Relaxed structures from a DFT study of C on Si's site next to interstitial H in SiC (P63mc)

They can include metastable forms and reference structures, such as a clean host or a free molecule. Learned potentials proposed many of the starting structures, and made any amorphous part.

A periodic cell (C81HSi79, net moment 1 μB), relaxed in HSE06:
161
Lattice="-6.1558 10.6622 0 7.6948 -2.6655 -10.0772 -12.3116 -5.3311 0" pbc="T T T"
Si -3.077 -5.333 -10.076
Si -4.62 -2.673 -10.076
Si -1.538 -2.675 -10.076
Si -3.076 -0.019 -10.074
Si 0.008 -0.018 -10.071
Si 3.08 -0.003 -10.075
Si -7.693 2.666 -10.075
C -3.079 5.297 -8.258
C -6.153 -5.33 -8.185
C -3.083 -5.327 -8.185
C -7.695 -2.667 -8.185
C -4.62 -2.661 -8.185
C -1.54 -2.668 -8.185
C 1.541 -2.672 -8.194
C 4.619 -2.665 -8.19
C -9.235 0 -8.189
C -6.165 0.004 -8.194
C -3.073 -0.001 -8.192
C 0.007 -0.008 -8.184
C 3.086 -0.003 -8.181
C -10.772 2.666 -8.189
C -7.698 2.674 -8.183
C -4.61 2.663 -8.207
C -1.544 2.66 -8.207
C 1.539 2.664 -8.189
C -6.162 5.331 -8.184
C -0.002 5.331 -8.195
Si -4.617 -6.219 -7.554
Si -3.082 -3.552 -7.55
Si 0 -3.554 -7.556
Si -7.697 -0.889 -7.557
Si -4.619 -0.873 -7.572
Si -1.536 -0.89 -7.556
Si 1.549 -0.893 -7.554
Si -9.234 1.777 -7.557
Si -6.159 1.784 -7.567
Si -3.077 1.777 -7.566
Si 0 1.774 -7.564
Si 3.079 1.776 -7.554
Si -4.619 4.44 -7.576
Si -1.543 4.437 -7.58
Si 1.537 4.442 -7.561
Si -3.076 7.089 -7.589
Si 0.001 7.106 -7.561
Si -6.155 -3.555 -7.55
Si 4.63 -0.886 -7.541
Si -7.708 4.453 -7.541
C -9.227 -3.552 -5.66
C -3.092 -3.541 -5.65
C -10.773 -0.888 -5.665
C -7.692 -0.884 -5.662
C -1.537 -0.88 -5.661
C 1.554 -0.885 -5.658
C -4.618 -0.839 -5.695
C -12.311 1.775 -5.666
C -9.234 1.776 -5.662
C -6.163 1.802 -5.673
C -3.078 1.797 -5.673
C 0 1.781 -5.668
C -10.772 4.435 -5.661
C -1.545 4.448 -5.679
C -4.628 4.456 -5.674
C -6.16 7.117 -5.662
C -3.075 7.106 -5.683
C -7.662 -6.206 -5.627
C -6.142 -3.546 -5.65
C -7.729 4.467 -5.628
Si -4.618 -2.6 -5.072
Si -9.213 -5.326 -5.029
Si -6.103 -5.316 -4.986
Si -10.769 -2.665 -5.041
Si -7.686 -2.663 -5.036
Si -1.545 -2.658 -5.037
Si -9.233 -0.001 -5.039
Si -6.16 0.028 -5.05
Si -3.074 0.026 -5.05
Si 0.008 0.004 -5.041
Si -13.845 2.664 -5.041
Si -10.773 2.656 -5.036
Si -7.706 2.68 -5.035
Si -4.621 2.682 -5.047
Si -1.538 2.676 -5.046
Si -6.174 5.343 -5.034
Si -3.084 5.335 -5.048
Si -0.004 5.33 -5.046
Si -9.289 5.352 -4.987
Si -4.613 7.998 -5.045
C -10.765 -2.668 -3.151
C -4.615 -2.427 -3.23
C -12.318 -0.007 -3.154
C 0.019 0.006 -3.151
C -6.171 0.055 -3.161
C -3.058 0.059 -3.161
C -13.85 2.658 -3.152
C -4.625 2.69 -3.156
C -1.533 2.684 -3.156
C -3.097 5.337 -3.156
C -4.615 8.002 -3.154
C -9.175 -5.327 -3.141
C -7.675 -2.664 -3.149
C -9.231 -0.009 -3.15
C -10.774 2.631 -3.149
C -7.709 2.679 -3.149
C -6.213 5.345 -3.144
C -7.71 8.007 -3.15
C -12.133 5.326 -3.044
C -9.416 5.335 -3.045
H -4.614 -3.463 -2.878
Si -10.742 -4.443 -2.518
Si -7.611 -4.437 -2.492
Si -12.307 -1.777 -2.52
Si -9.224 -1.785 -2.519
Si -6.171 -1.71 -2.541
Si -3.061 -1.705 -2.542
Si -13.86 0.882 -2.521
Si -10.775 0.867 -2.52
Si -7.706 0.906 -2.52
Si -4.617 0.916 -2.526
Si -1.521 0.914 -2.524
Si -12.297 3.515 -2.502
Si -9.256 3.526 -2.5
Si -15.38 3.554 -2.518
Si -6.172 3.565 -2.517
Si -3.081 3.563 -2.523
Si -7.778 6.233 -2.495
Si -4.643 6.225 -2.52
Si -6.157 8.887 -2.522
C -10.775 5.653 -2.326
C -10.773 6.081 -0.817
C -10.768 -4.444 -0.624
C -12.311 -1.782 -0.624
C -9.231 -1.785 -0.623
C -6.159 -1.784 -0.648
C -13.858 0.876 -0.625
C -10.774 0.872 -0.624
C -7.692 0.876 -0.625
C -4.616 0.889 -0.629
C -1.536 0.889 -0.627
C -12.32 3.514 -0.617
C -9.224 3.516 -0.616
C -15.391 3.553 -0.623
C -6.157 3.551 -0.621
C -3.079 3.551 -0.625
C -13.841 6.214 -0.61
C -7.704 6.216 -0.613
C -4.622 6.218 -0.625
C -9.231 8.885 -0.649
C -6.157 8.884 -0.627
Si -10.772 7.947 -0.111
Si -7.692 -2.67 0.001
Si -6.15 -0.01 -0.007
Si -3.079 -0.001 -0.006
Si 0.002 0 -0.003
Si -13.861 2.65 0
Si -1.539 2.664 0.001
Si -12.313 5.292 -0.019
Si -9.231 5.293 -0.02
Si -6.159 5.329 -0.001
Si -3.083 5.325 0
Si -7.699 7.997 -0.006
Si -4.619 7.996 -0.002

A periodic cell (C81HSi79, charge +1), relaxed in HSE06:
161
Lattice="-6.1558 10.6622 0 7.6948 -2.6655 -10.0772 -12.3116 -5.3311 0" pbc="T T T"
Si -6.154 -5.317 -10.06
Si -7.688 -2.665 -10.066
Si -4.608 -2.674 -10.075
Si -6.152 -0.008 -10.066
Si -3.09 -0.01 -10.059
Si -0.003 0.003 -10.075
Si 3.078 0.005 -10.075
C -3.059 -5.362 -8.214
C -7.679 -2.661 -8.163
C -4.578 -2.692 -8.175
C -1.507 -2.67 -8.212
C 1.554 -2.665 -8.199
C 4.626 -2.659 -8.198
C -9.24 0.002 -8.189
C -6.148 -0.022 -8.165
C -0.002 -0.004 -8.186
C 3.083 0.004 -8.186
C -7.683 2.647 -8.193
C -10.77 2.669 -8.189
C -4.607 2.66 -8.199
C -1.548 2.659 -8.197
C 1.54 2.665 -8.188
C -6.142 5.325 -8.198
C -3.073 5.333 -8.201
C -0.008 5.333 -8.203
C -6.144 -5.301 -8.148
C -3.098 -0.028 -8.147
Si -4.605 -6.216 -7.557
Si -3.014 -3.594 -7.604
Si 0.027 -3.56 -7.569
Si -7.709 -0.881 -7.553
Si -1.535 -0.904 -7.556
Si 1.544 -0.889 -7.56
Si 4.627 -0.876 -7.555
Si -9.233 1.778 -7.56
Si -6.143 1.763 -7.564
Si -3.082 1.76 -7.555
Si -0.002 1.774 -7.564
Si 3.083 1.779 -7.559
Si -7.674 4.421 -7.57
Si -4.605 4.437 -7.565
Si -1.541 4.438 -7.565
Si 1.53 4.445 -7.565
Si -3.064 7.112 -7.564
Si 0.003 7.109 -7.564
Si -6.117 -3.508 -7.518
Si -4.636 -0.951 -7.519
C -2.855 -3.686 -5.753
C -7.661 -6.172 -5.659
C -9.22 -3.552 -5.662
C -10.785 -0.887 -5.667
C -7.728 -0.869 -5.654
C -1.545 -0.916 -5.662
C 1.546 -0.889 -5.664
C -6.133 1.748 -5.665
C -3.097 1.72 -5.66
C -12.306 1.78 -5.666
C -9.236 1.786 -5.663
C -0.001 1.769 -5.667
C -7.648 4.396 -5.674
C -4.595 4.429 -5.668
C -1.543 4.425 -5.668
C -10.758 4.464 -5.661
C -6.093 7.093 -5.674
C -3.047 7.118 -5.667
C -6.021 -3.377 -5.537
C -4.698 -1.101 -5.538
H -3.739 -3.178 -5.396
Si -1.46 -2.693 -5.054
Si -9.173 5.274 -5.053
Si -9.228 -5.328 -5.036
Si -6.115 -5.282 -5.008
Si -7.738 -2.617 -5.007
Si -3.095 -0.064 -5.008
Si -9.265 0.016 -5.035
Si -6.213 0.004 -5.007
Si -0.002 -0.006 -5.041
Si -7.682 2.643 -5.038
Si -1.548 2.642 -5.039
Si -13.827 2.685 -5.037
Si -10.775 2.675 -5.039
Si -4.606 2.654 -5.035
Si 1.531 2.669 -5.04
Si -6.128 5.317 -5.045
Si -3.065 5.332 -5.04
Si -0.01 5.328 -5.04
Si -4.584 7.994 -5.04
C -5.06 -2.411 -4.852
C -4.702 -2.617 -3.376
C -9.238 -5.332 -3.151
C -10.785 -2.667 -3.152
C -0.008 -0.001 -3.153
C -1.546 2.664 -3.151
C -9.237 5.342 -3.166
C -6.154 5.332 -3.154
C -7.706 7.991 -3.169
C -7.725 -2.656 -3.139
C -12.317 0.001 -3.15
C -9.246 0.007 -3.147
C -6.179 0.021 -3.139
C -3.083 0.012 -3.143
C -13.85 2.669 -3.147
C -10.779 2.671 -3.15
C -7.702 2.676 -3.15
C -4.62 2.67 -3.148
C -12.325 5.331 -3.142
C -3.077 5.333 -3.149
C -4.618 7.997 -3.149
Si -3.101 -1.765 -2.586
Si -10.795 6.236 -2.585
Si -10.779 -4.447 -2.523
Si -7.711 -4.442 -2.514
Si -12.321 -1.777 -2.52
Si -9.262 -1.769 -2.511
Si -6.217 -1.741 -2.519
Si -13.852 0.89 -2.515
Si -10.784 0.894 -2.516
Si -7.716 0.909 -2.51
Si -4.624 0.902 -2.514
Si -1.537 0.896 -2.512
Si -15.391 3.552 -2.514
Si -12.316 3.551 -2.511
Si -9.247 3.56 -2.514
Si -6.159 3.559 -2.517
Si -3.079 3.558 -2.514
Si -7.695 6.219 -2.526
Si -4.615 6.22 -2.516
Si -6.162 8.886 -2.522
C -10.775 6.243 -0.674
C -9.254 8.879 -0.674
C -10.772 -4.454 -0.633
C -12.309 -1.781 -0.623
C -9.236 -1.778 -0.626
C -6.153 -1.777 -0.641
C -13.843 0.884 -0.614
C -10.772 0.887 -0.62
C -7.694 0.895 -0.627
C -4.617 0.895 -0.627
C -1.539 0.897 -0.614
C -15.386 3.546 -0.618
C -12.312 3.553 -0.616
C -9.246 3.552 -0.615
C -6.158 3.555 -0.623
C -3.076 3.558 -0.616
C -13.854 6.218 -0.627
C -7.695 6.217 -0.632
C -4.613 6.218 -0.617
C -6.162 8.884 -0.629
Si -10.77 -2.682 -0.014
Si -7.697 -2.67 -0.007
Si -9.225 0.002 -0.01
Si -6.152 0.009 -0.007
Si -3.08 0.001 -0.015
Si 0 -0.001 -0.001
Si -15.389 5.322 -0.003
Si -12.309 5.336 -0.016
Si -9.24 5.337 -0.016
Si -6.156 5.331 -0.001
Si -10.773 8 -0.012
Si -7.705 7.995 -0.02
Si -4.621 7.996 -0.002

A periodic cell (C81HSi79, charge -1), relaxed in HSE06:
161
Lattice="-6.1558 10.6622 0 7.6948 -2.6655 -10.0772 -12.3116 -5.3311 0" pbc="T T T"
Si -6.154 -5.322 -10.061
Si -0.008 -5.327 -10.073
Si -7.687 -2.665 -10.061
Si -4.61 -2.673 -10.058
Si -6.149 -0.006 -10.06
Si -3.088 -0.007 -10.059
Si -0.004 0.002 -10.076
Si 3.077 0.002 -10.076
Si -7.693 2.661 -10.076
C -3.072 -5.364 -8.223
C -6.149 -5.309 -8.161
C -7.679 -2.666 -8.167
C -4.581 -2.691 -8.171
C -1.51 -2.657 -8.22
C 1.551 -2.663 -8.19
C 4.625 -2.661 -8.198
C -9.237 0 -8.19
C -6.145 -0.02 -8.167
C -3.094 -0.02 -8.159
C 0.001 0 -8.187
C 3.082 0.004 -8.187
C -10.77 2.665 -8.191
C -7.686 2.653 -8.19
C -4.612 2.663 -8.196
C -1.547 2.661 -8.197
C 1.539 2.666 -8.19
C -6.153 5.329 -8.186
C -3.076 5.334 -8.196
C -0.008 5.332 -8.201
Si -4.605 -6.214 -7.556
Si -3.003 -3.6 -7.554
Si -1.538 -0.904 -7.555
Si 1.544 -0.889 -7.556
Si 4.628 -0.877 -7.556
Si -9.23 1.778 -7.557
Si -6.148 1.763 -7.555
Si -3.084 1.76 -7.555
Si -0.003 1.775 -7.563
Si 3.084 1.781 -7.553
Si -4.613 4.44 -7.56
Si -1.543 4.438 -7.564
Si 1.534 4.444 -7.563
Si -3.067 7.113 -7.561
Si 0.004 7.109 -7.563
Si 0.008 -3.554 -7.549
Si -6.113 -3.521 -7.494
Si -7.7 -0.886 -7.546
Si -4.623 -0.95 -7.493
Si -7.69 4.435 -7.549
C -2.746 -3.745 -5.804
C -7.662 -6.179 -5.662
C -9.241 -3.547 -5.66
C -10.785 -0.889 -5.666
C -7.725 -0.873 -5.652
C -1.533 -0.915 -5.664
C 1.554 -0.887 -5.661
C -3.095 1.725 -5.662
C -12.299 1.779 -5.666
C -9.234 1.777 -5.662
C -6.142 1.751 -5.661
C -0.006 1.769 -5.667
C -7.647 4.369 -5.66
C -4.595 4.429 -5.664
C -1.541 4.426 -5.667
C -10.753 4.454 -5.664
C -6.061 7.104 -5.659
C -3.032 7.117 -5.664
C -6.104 -3.409 -5.555
C -4.711 -1.022 -5.555
H -4.058 -3.002 -5.264
Si -1.486 -2.717 -5.077
Si -9.166 5.313 -5.075
Si -6.138 5.321 -5.051
Si -9.224 -5.321 -5.04
Si -6.109 -5.263 -5.03
Si -7.718 -2.641 -5.019
Si -3.11 -0.08 -5.032
Si -9.253 0.008 -5.036
Si -6.179 -0.009 -5.02
Si -0.004 -0.013 -5.045
Si -7.675 2.634 -5.037
Si -4.613 2.649 -5.04
Si -1.553 2.639 -5.043
Si -13.82 2.688 -5.04
Si -10.765 2.679 -5.042
Si 1.527 2.665 -5.042
Si -3.066 5.332 -5.042
Si -0.007 5.329 -5.042
Si -4.569 7.996 -5.037
C -4.951 -2.481 -4.895
C -4.719 -2.609 -3.292
C -9.233 -5.33 -3.151
C -10.787 -2.666 -3.152
C -12.318 0.001 -3.151
C -3.085 0 -3.15
C -0.005 -0.003 -3.155
C -10.776 2.671 -3.15
C -1.547 2.661 -3.152
C -9.234 5.337 -3.168
C -6.151 5.33 -3.154
C -7.698 7.991 -3.171
C -7.728 -2.652 -3.135
C -9.249 0.007 -3.146
C -6.182 0.018 -3.136
C -13.844 2.671 -3.147
C -7.701 2.668 -3.146
C -4.619 2.665 -3.149
C -12.317 5.338 -3.149
C -3.075 5.332 -3.149
C -4.607 7.999 -3.145
Si -3.116 -1.791 -2.591
Si -10.782 6.259 -2.588
Si -10.777 -4.448 -2.526
Si -7.701 -4.432 -2.519
Si -12.322 -1.778 -2.519
Si -9.255 -1.771 -2.513
Si -6.191 -1.758 -2.516
Si -13.85 0.892 -2.514
Si -10.782 0.896 -2.515
Si -7.708 0.9 -2.513
Si -4.628 0.887 -2.521
Si -1.545 0.884 -2.521
Si -15.385 3.556 -2.514
Si -12.309 3.563 -2.516
Si -9.241 3.566 -2.523
Si -6.16 3.555 -2.521
Si -3.081 3.554 -2.517
Si -7.699 6.221 -2.536
Si -4.615 6.22 -2.519
Si -6.164 8.879 -2.53
C -10.775 6.241 -0.664
C -9.253 8.878 -0.666
C -10.772 -4.454 -0.637
C -12.314 -1.779 -0.625
C -9.242 -1.775 -0.624
C -6.167 -1.77 -0.622
C -13.844 0.885 -0.616
C -10.776 0.889 -0.622
C -7.695 0.896 -0.628
C -4.618 0.892 -0.627
C -1.539 0.893 -0.62
C -15.384 3.549 -0.618
C -12.312 3.556 -0.619
C -9.244 3.554 -0.619
C -6.157 3.555 -0.624
C -3.077 3.557 -0.619
C -13.854 6.222 -0.625
C -7.695 6.216 -0.634
C -4.612 6.217 -0.619
C -6.16 8.883 -0.631
Si -10.775 -2.68 -0.009
Si -9.228 0.006 -0.005
Si -6.158 0.005 0.001
Si -3.081 -0.004 -0.016
Si 0.001 -0.002 -0.003
Si -12.308 5.339 -0.013
Si -9.242 5.338 -0.017
Si -6.157 5.332 -0.003
Si -10.781 8.003 -0.012
Si -7.707 7.995 -0.021
Si -4.619 7.996 -0.001

A periodic cell (C81HSi79, charge +1), relaxed in HSE06:
161
Lattice="-6.1558 10.6622 0 7.6948 -2.6655 -10.0772 -12.3116 -5.3311 0" pbc="T T T"
Si -0.003 -5.333 -10.071
Si -4.621 -2.676 -10.075
Si -1.538 -2.676 -10.075
Si -6.173 -0.02 -10.074
Si -3.076 -0.025 -10.066
Si 0.015 -0.023 -10.068
Si 3.083 -0.004 -10.074
Si -7.702 2.664 -10.071
Si 1.545 2.66 -10.074
C -3.08 5.291 -8.261
C -6.153 -5.332 -8.188
C -3.084 -5.328 -8.187
C -7.694 -2.669 -8.185
C -4.62 -2.662 -8.183
C -1.541 -2.669 -8.185
C 1.541 -2.673 -8.195
C 4.62 -2.667 -8.191
C -9.235 -0.002 -8.19
C -6.164 0.003 -8.194
C -3.072 -0.002 -8.191
C 0.007 -0.009 -8.184
C 3.087 -0.005 -8.181
C -10.772 2.662 -8.192
C -7.7 2.674 -8.182
C -4.607 2.665 -8.216
C -1.548 2.661 -8.218
C 1.54 2.662 -8.189
C -6.163 5.331 -8.183
C -0.001 5.33 -8.195
Si -4.617 -6.224 -7.565
Si -6.155 -3.558 -7.554
Si -3.082 -3.555 -7.553
Si 0 -3.554 -7.556
Si -7.697 -0.891 -7.558
Si -4.62 -0.874 -7.574
Si -1.536 -0.893 -7.555
Si 1.55 -0.894 -7.553
Si -9.235 1.774 -7.559
Si -6.16 1.783 -7.57
Si -3.077 1.776 -7.569
Si 0.002 1.772 -7.567
Si 3.08 1.774 -7.554
Si -4.622 4.439 -7.576
Si -1.54 4.435 -7.581
Si 1.539 4.44 -7.56
Si -3.075 7.092 -7.59
Si 0.002 7.104 -7.562
Si 4.63 -0.886 -7.544
Si -7.711 4.453 -7.543
C -9.227 -3.553 -5.66
C -10.773 -0.89 -5.666
C -7.69 -0.887 -5.663
C -1.538 -0.882 -5.661
C 1.556 -0.885 -5.658
C -4.618 -0.837 -5.697
C -12.31 1.772 -5.667
C -9.233 1.773 -5.663
C -6.162 1.804 -5.676
C -3.078 1.798 -5.677
C -0.002 1.78 -5.671
C -10.772 4.426 -5.669
C -1.546 4.447 -5.682
C -4.629 4.457 -5.675
C -6.16 7.117 -5.662
C -3.074 7.105 -5.685
C -7.659 -6.206 -5.626
C -6.142 -3.55 -5.647
C -3.092 -3.544 -5.647
C -7.732 4.469 -5.626
Si -4.618 -2.595 -5.084
Si -6.161 0.03 -5.054
Si -3.073 0.028 -5.053
Si -9.213 -5.325 -5.031
Si -6.095 -5.323 -5.008
Si -7.689 -2.665 -5.039
Si -1.543 -2.66 -5.04
Si -9.233 -0.005 -5.042
Si 0.009 0.003 -5.043
Si -10.773 2.648 -5.045
Si -7.706 2.68 -5.043
Si -4.62 2.683 -5.048
Si -1.538 2.675 -5.048
Si 1.541 2.665 -5.044
Si -9.297 5.346 -5.008
Si -6.174 5.345 -5.036
Si -3.084 5.335 -5.05
Si -0.004 5.326 -5.048
Si -4.612 7.998 -5.047
Si -1.532 7.995 -5.048
C -10.765 -2.669 -3.153
C -7.671 -2.669 -3.15
C -4.617 -2.408 -3.24
C -12.319 -0.007 -3.156
C -9.23 -0.011 -3.151
C 0.018 0.003 -3.153
C -6.173 0.062 -3.163
C -3.059 0.06 -3.163
C -10.774 2.629 -3.15
C -13.845 2.672 -3.155
C -7.712 2.693 -3.152
C -4.625 2.693 -3.157
C -1.534 2.683 -3.158
C -3.095 5.341 -3.158
C -7.714 8.001 -3.151
C -4.613 8.002 -3.155
C -9.17 -5.326 -3.141
C -6.217 5.346 -3.144
C -12.092 5.356 -3.034
C -9.457 5.364 -3.035
H -4.621 -3.432 -2.896
Si -10.744 -4.443 -2.518
Si -7.623 -4.432 -2.478
Si -12.309 -1.779 -2.521
Si -9.226 -1.789 -2.519
Si -6.179 -1.701 -2.542
Si -3.055 -1.698 -2.543
Si -13.857 0.882 -2.519
Si -10.776 0.855 -2.519
Si -7.71 0.907 -2.519
Si -4.616 0.92 -2.527
Si -1.52 0.915 -2.526
Si -12.294 3.487 -2.489
Si -9.259 3.498 -2.488
Si -15.383 3.558 -2.516
Si -6.167 3.569 -2.515
Si -3.079 3.564 -2.523
Si -7.765 6.238 -2.481
Si -4.641 6.227 -2.519
Si -6.154 8.886 -2.523
C -10.774 5.69 -2.346
C -10.773 6.062 -0.858
C -9.233 8.876 -0.651
C -10.77 -4.445 -0.625
C -12.312 -1.783 -0.625
C -9.232 -1.786 -0.624
C -6.157 -1.792 -0.65
C -13.857 0.876 -0.626
C -10.774 0.872 -0.625
C -7.691 0.873 -0.626
C -4.616 0.887 -0.63
C -1.538 0.885 -0.629
C -12.321 3.512 -0.616
C -9.223 3.513 -0.616
C -6.155 3.549 -0.62
C -3.078 3.55 -0.627
C -15.392 3.552 -0.623
C -13.85 6.216 -0.606
C -7.695 6.217 -0.609
C -4.62 6.217 -0.625
C -6.157 8.882 -0.629
Si -10.772 7.965 -0.098
Si -10.774 -2.669 0
Si -6.148 -0.009 -0.005
Si -3.079 0 -0.005
Si 0.001 -0.002 -0.005
Si -1.54 2.662 -0.002
Si -12.333 5.293 -0.023
Si -9.211 5.293 -0.024
Si -3.082 5.323 0
Si -7.693 7.998 -0.001
Si -4.62 7.994 -0.001

A periodic cell (C81HSi79, charge -1), relaxed in HSE06:
161
Lattice="-6.1558 10.6622 0 7.6948 -2.6655 -10.0772 -12.3116 -5.3311 0" pbc="T T T"
Si 0.005 -0.016 -10.075
C -3.079 5.299 -8.257
C -6.154 -5.328 -8.189
C -3.082 -5.325 -8.189
C -7.696 -2.665 -8.189
C -4.619 -2.659 -8.192
C -1.539 -2.666 -8.189
C 1.542 -2.671 -8.196
C 4.619 -2.664 -8.195
C -9.236 0.002 -8.192
C -6.166 0.003 -8.192
C -3.074 -0.001 -8.19
C 0.009 -0.007 -8.183
C 3.086 -0.003 -8.184
C -10.772 2.669 -8.191
C -7.697 2.675 -8.188
C -4.614 2.663 -8.199
C -1.541 2.661 -8.2
C 1.539 2.665 -8.192
C -6.161 5.332 -8.188
C -0.002 5.332 -8.198
Si -4.617 -6.215 -7.551
Si -6.154 -3.551 -7.553
Si 0 -3.554 -7.559
Si -3.082 -3.549 -7.553
Si -7.697 -0.887 -7.557
Si -4.62 -0.874 -7.57
Si -1.536 -0.888 -7.557
Si 1.548 -0.893 -7.555
Si -9.233 1.78 -7.559
Si -6.16 1.784 -7.563
Si -3.078 1.779 -7.566
Si 0.001 1.775 -7.564
Si 3.079 1.777 -7.557
Si -4.617 4.44 -7.577
Si -1.544 4.438 -7.581
Si 1.536 4.444 -7.563
Si -3.074 7.088 -7.589
Si 0 7.108 -7.563
Si 4.629 -0.886 -7.542
Si -7.707 4.453 -7.542
C -9.227 -3.55 -5.662
C -6.143 -3.541 -5.66
C -3.091 -3.535 -5.661
C -10.774 -0.886 -5.667
C -7.694 -0.882 -5.664
C -1.537 -0.878 -5.662
C 1.553 -0.884 -5.659
C -4.619 -0.844 -5.691
C -12.312 1.777 -5.672
C -9.233 1.779 -5.668
C -6.167 1.802 -5.669
C -3.079 1.796 -5.671
C 0.002 1.782 -5.667
C -10.772 4.443 -5.661
C -1.544 4.45 -5.679
C -4.627 4.457 -5.674
C -6.16 7.118 -5.664
C -3.072 7.108 -5.682
C -7.665 -6.206 -5.634
C -7.725 4.467 -5.634
Si -4.617 -2.609 -5.064
Si -9.211 -5.327 -5.029
Si -6.111 -5.31 -4.98
Si -10.768 -2.663 -5.041
Si -7.685 -2.661 -5.036
Si -1.546 -2.657 -5.037
Si -9.234 0.004 -5.039
Si -6.16 0.027 -5.047
Si -3.076 0.024 -5.049
Si 0.009 0.004 -5.041
Si -13.841 2.668 -5.028
Si -10.774 2.66 -5.037
Si -7.711 2.683 -5.021
Si -4.624 2.682 -5.046
Si -1.538 2.677 -5.047
Si -6.175 5.343 -5.034
Si -3.084 5.337 -5.047
Si -0.004 5.334 -5.045
Si -9.28 5.359 -4.981
Si -4.612 7.998 -5.045
C -10.764 -2.666 -3.152
C -7.68 -2.657 -3.151
C -4.615 -2.468 -3.218
C -12.318 -0.008 -3.155
C -9.233 -0.007 -3.151
C -6.17 0.047 -3.16
C 0.019 0.009 -3.152
C -3.062 0.052 -3.161
C -10.775 2.621 -3.167
C -4.628 2.689 -3.155
C -1.535 2.682 -3.156
C -3.095 5.336 -3.156
C -7.703 8.016 -3.151
C -4.612 8.003 -3.154
C -9.179 -5.326 -3.143
C -13.835 2.66 -3.144
C -7.724 2.68 -3.139
C -12.163 5.335 -3.072
C -9.383 5.345 -3.075
C -6.208 5.346 -3.146
H -4.613 -3.504 -2.864
Si -10.74 -4.442 -2.521
Si -7.603 -4.438 -2.509
Si -12.308 -1.775 -2.523
Si -9.222 -1.78 -2.522
Si -6.166 -1.721 -2.543
Si -3.065 -1.717 -2.543
Si -13.857 0.892 -2.525
Si -10.775 0.876 -2.528
Si -7.707 0.914 -2.524
Si -4.62 0.913 -2.53
Si -1.524 0.911 -2.526
Si -15.365 3.551 -2.523
Si -12.244 3.57 -2.493
Si -9.312 3.583 -2.491
Si -6.187 3.562 -2.522
Si -3.084 3.563 -2.525
Si -7.784 6.232 -2.512
Si -4.643 6.224 -2.524
Si -6.154 8.889 -2.525
C -10.773 5.456 -2.277
C -10.772 6.063 -0.812
C -9.23 8.887 -0.651
C -10.766 -4.443 -0.626
C -12.311 -1.781 -0.627
C -9.231 -1.784 -0.626
C -6.159 -1.782 -0.65
C -13.859 0.876 -0.627
C -10.773 0.875 -0.628
C -7.691 0.877 -0.625
C -4.617 0.89 -0.631
C -1.536 0.89 -0.63
C -12.324 3.514 -0.61
C -9.221 3.516 -0.609
C -15.391 3.553 -0.625
C -6.157 3.552 -0.622
C -3.08 3.551 -0.627
C -13.836 6.213 -0.618
C -7.709 6.216 -0.621
C -4.623 6.219 -0.627
C -6.157 8.885 -0.629
Si -10.772 7.932 -0.123
Si -10.77 -2.666 -0.001
Si -7.689 -2.672 -0.006
Si -12.314 -0.003 -0.004
Si -9.232 -0.006 -0.004
Si -6.152 -0.012 -0.01
Si -3.08 -0.003 -0.01
Si 0.003 0.001 -0.005
Si -13.859 2.652 -0.003
Si -10.771 2.655 -0.001
Si -4.617 2.664 -0.001
Si -1.539 2.665 -0.001
Si -15.381 5.333 -0.004
Si -12.302 5.289 -0.017
Si -9.242 5.29 -0.017
Si -6.165 5.331 -0.007
Si -3.083 5.327 -0.004
Si -7.701 7.995 -0.013
Si -4.618 7.998 -0.006
